Relaxed surfaces of Sc2MgN (P63/mmc)

Miller indices refer to the conventional cell with roughly a = 3.2 Å, c = 15.6 Å. A slab's termination, or an adsorbate's site, needn't be the most stable one. Unless it was free, the lattice is the bulk crystal's, which may come from another functional.

A (10-18) slab (14 Mg, 14 N and 28 Sc atoms), relaxed in PBEsol with the first 26 atoms held:
56
Lattice="3.2034 0 0 0 27.1869 0 0 0 28.2527" pbc="T T F"
Mg 0 5.292 11.723
Sc 0 9.892 11.819
Sc 1.602 27.125 12.161
N 1.602 11.334 12.257
N 1.602 24.928 12.257
Sc 1.602 22.73 12.353
Sc 0 12.777 12.695
Mg 0 17.376 12.791
Mg 1.602 3.028 13.325
Sc 1.602 7.627 13.422
Sc 0 24.86 13.763
N 0 9.07 13.859
N 0 22.663 13.859
Sc 0 20.466 13.956
Sc 1.602 10.512 14.297
Mg 1.602 15.111 14.393
Mg 0 0.763 14.928
Sc 0 5.362 15.024
Sc 1.602 22.596 15.365
N 1.602 6.805 15.462
N 1.602 20.398 15.462
Sc 1.602 18.201 15.558
Sc 0 8.247 15.899
Mg 0 12.847 15.996
Mg 1.602 25.685 16.53
Sc 1.602 3.098 16.626
Sc 0 2.242 7.566
N 0 4.16 7.649
Sc 1.602 4.539 8.735
N 1.602 2.182 9.05
Sc 1.602 0.006 9.162
Mg 1.602 7.637 10.189
Sc 1.602 12.122 10.262
Sc 0 2.183 10.562
N 0 13.6 10.639
N 0 0.003 10.675
Sc 0 24.97 10.734
Sc 1.602 14.933 11.097
Mg 1.602 19.578 11.369
N 0 4.526 17.046
Sc 0 20.347 16.961
N 0 18.157 17.062
Sc 0 16.011 17.159
Sc 1.602 5.978 17.515
Mg 1.602 10.561 17.555
Mg 0 23.517 18.034
Sc 0 0.786 18.171
Sc 1.602 18.177 18.54
N 1.602 2.232 18.639
Sc 0 3.66 19.097
Mg 0 8.276 19.176
Mg 1.602 21.376 19.508
Sc 1.602 25.808 19.788
N 0 27.141 20.237
Sc 1.602 1.422 20.621
Mg 1.602 5.924 20.66

A (10-14) slab (10 Mg, 10 N and 20 Sc atoms), relaxed in PBEsol with the first 18 atoms held:
40
Lattice="3.2034 0 0 0 19.2279 0 0 0 28.4253" pbc="T T F"
Sc 0 2.047 11.913
Mg 0 5.348 11.981
N 0 0.008 12.736
N 0 9.622 12.736
Sc 1.602 11.128 12.668
Sc 1.602 8.116 12.804
Mg 0 13.895 13.492
Sc 0 17.196 13.56
Sc 1.602 0.446 14.179
Mg 1.602 3.747 14.247
Sc 0 9.526 14.934
N 1.602 8.021 15.002
N 1.602 17.635 15.002
Sc 0 6.515 15.07
Mg 1.602 12.294 15.757
Sc 1.602 15.595 15.825
Sc 0 18.073 16.444
Mg 0 2.146 16.512
Mg 0 8.612 7.639
Sc 1.602 11.389 8.319
N 0 12.919 8.262
Sc 1.602 14.307 8.27
Mg 0 17.136 8.995
Sc 0 1.114 9.193
Mg 1.602 6.941 9.749
N 1.602 1.561 10.438
Sc 0 9.736 10.51
N 1.602 11.245 10.496
Sc 0 12.761 10.469
Mg 1.602 15.48 11.233
Sc 1.602 18.761 11.306
Sc 1.602 7.906 17.181
Sc 1.602 4.986 17.263
N 0 6.378 17.264
N 0 16.036 17.25
Mg 0 10.669 17.87
Sc 0 14.008 18.09
Sc 1.602 16.525 18.704
N 1.602 14.473 19.542
Sc 0 14.927 20.8

A (10-15) slab (10 Mg, 10 N and 20 Sc atoms), relaxed in PBEsol with the first 22 atoms held:
40
Lattice="3.2034 0 0 1.6017 20.9518 0 0 0 29.0295" pbc="T T F"
N 1.602 19.49 11.782
Mg 1.602 14.099 11.955
Sc 1.602 17.373 12.38
Sc 1.602 6.591 12.726
N 3.203 8.095 12.821
Sc 1.602 9.6 12.916
Sc 3.203 19.77 13.263
Mg 1.602 2.092 13.688
N 3.203 17.653 13.861
Mg 3.203 12.262 14.034
Sc 3.203 15.536 14.459
Sc 3.203 4.754 14.805
N 1.602 6.259 14.9
Sc 3.203 7.763 14.995
Sc 1.602 17.933 15.342
Mg 3.203 0.255 15.767
N 1.602 15.816 15.94
Mg 1.602 10.425 16.113
Sc 1.602 13.7 16.538
Sc 1.602 2.918 16.884
N 3.203 4.422 16.98
Sc 1.602 5.926 17.075
Mg 3.203 7.649 7.65
Sc 1.602 10.342 8.624
N 3.203 11.869 8.734
Sc 1.602 13.249 8.893
Mg 1.602 5.765 9.576
Mg 3.203 16.001 9.914
Sc 3.203 19.176 10.471
Sc 3.203 8.456 10.622
N 1.602 9.96 10.773
Sc 3.203 11.469 10.911
Mg 3.203 3.961 11.643
Sc 3.203 16.115 17.423
Mg 3.203 8.601 18.044
N 3.203 13.998 17.989
Sc 3.203 11.897 18.626
Sc 1.602 14.341 19.487
N 1.602 12.212 20.118
Sc 3.203 12.537 21.418

A (10-18) slab (14 Mg, 14 N and 28 Sc atoms), relaxed in PBEsol:
56
Lattice="3.2034 0 0 0 27.1869 0 0 0 25.5822" pbc="T T F"
Mg 0 5.444 7.632
Sc 0 9.988 7.694
Sc 1.602 26.822 7.849
N 1.602 11.452 8.095
Sc 1.602 22.817 8.097
N 1.602 24.885 8.241
Sc 0 12.785 8.55
Mg 0 16.942 8.77
Mg 1.602 3.016 8.999
Sc 1.602 7.725 9.195
Sc 0 20.387 9.549
N 0 22.641 9.521
Sc 0 24.853 9.591
N 0 9.142 9.663
Sc 1.602 10.588 10.15
Mg 1.602 14.935 10.418
Mg 0 0.763 10.545
Sc 0 5.384 10.758
N 1.602 20.32 11.061
Sc 1.602 22.493 11.052
N 1.602 6.825 11.227
Sc 1.602 18.131 11.273
Sc 0 8.262 11.682
Mg 0 12.788 11.894
Mg 1.602 25.735 12.227
Sc 1.602 3.095 12.321
Sc 0 20.308 12.585
N 0 4.54 12.791
N 0 18.134 12.791
Sc 0 15.959 12.997
Sc 1.602 5.985 13.261
Mg 1.602 10.532 13.355
Mg 0 23.479 13.688
Sc 0 0.818 13.9
Sc 1.602 18.136 14.309
N 1.602 2.255 14.355
Sc 1.602 13.775 14.53
N 1.602 15.947 14.521
Sc 0 3.697 14.824
Mg 0 8.318 15.037
Mg 1.602 21.333 15.164
Sc 1.602 25.679 15.432
N 0 27.125 15.919
Sc 0 11.414 15.991
Sc 0 15.88 16.034
N 0 13.627 16.062
Sc 1.602 1.355 16.388
Mg 1.602 6.064 16.583
Mg 0 19.325 16.812
Sc 0 23.482 17.032
N 1.602 11.383 17.341
Sc 1.602 13.45 17.486
N 1.602 24.816 17.487
Sc 1.602 9.445 17.733
Sc 0 26.279 17.888
Mg 0 3.637 17.95
